Relaxed crystal structures

Ag2CuMnO4 (P2/m), relaxed in r2SCAN+U:
{"group": "P2/m", "cell": {"a": 5.432, "b": 2.9, "c": 6.461, "beta": 109.59}, "sites": [["Ag", "1a", 0, 0, 0], ["Ag", "1e", 0.5, 0.5, 0], ["Cu", "1f", 0, 0.5, 0.5], ["Mn", "1g", 0.5, 0, 0.5], ["O", "2m", 0.1259, 0, 0.3529], ["O", "2n", 0.4549, 0.5, 0.6741]]}

CuMnO2 (P42/mmc), relaxed in r2SCAN+U:
{"group": "P4_2/mmc", "cell": {"a": 3.062, "c": 10.261}, "sites": [["Cu", "2a", 0, 0, 0], ["Mn", "2f", 0.5, 0.5, 0.25], ["O", "4i", 0, 0.5, 0.3765]]}

CuMn2O4 (I41/amd), relaxed in r2SCAN+U:
{"group": "I4_1/amd", "origin": 2, "cell": {"a": 5.797, "c": 8.796}, "sites": [["Cu", "4a", 0, 0.75, 0.125], ["Mn", "8d", 0, 0, 0.5], ["O", "16h", 0, 0.0261, 0.2574]]}

Mn9O10 (P2), relaxed in r2SCAN+U:
{"group": "P2", "cell": {"a": 7.618, "b": 4.898, "c": 6.916, "beta": 94.59}, "sites": [["Mn", "2e", 0.8008, -0.0065, 0.3999], ["Mn", "2e", 0.3934, 0, 0.194], ["Mn", "2e", 0.0956, 0.4936, 0.2934], ["Mn", "2e", 0.2967, 0.5007, 0.9009], ["Mn", "1d", 0.5, 0.4961, 0.5], ["O", "2e", 0.8967, 0.2832, 0.2393], ["O", "2e", 0.2199, 0.7071, 0.1309], ["O", "2e", 0.2907, 0.2541, 0.3917], ["O", "2e", 0.4006, 0.7499, 0.7009], ["O", "1b", 0, 0.7329, 0.5], ["O", "1c", 0.5, 0.2515, 0]]}

Mn3O4 (I-42m), relaxed in r2SCAN+U:
{"group": "I-42m", "cell": {"a": 5.018, "c": 7.401}, "sites": [["Mn", "2a", 0, 0, 0], ["Mn", "4d", 0, 0.5, 0.25], ["O", "8i", 0.2234, 0.2234, 0.17]]}

Cu3MnO4 (P42/mmc), relaxed in r2SCAN+U:
{"group": "P4_2/mmc", "cell": {"a": 2.963, "c": 20.686}, "sites": [["Cu", "2a", 0, 0, 0], ["Cu", "4h", 0.5, 0.5, 0.1224], ["Mn", "2e", 0, 0, 0.25], ["O", "4i", 0, 0.5, 0.0614], ["O", "4i", 0, 0.5, 0.1851]]}
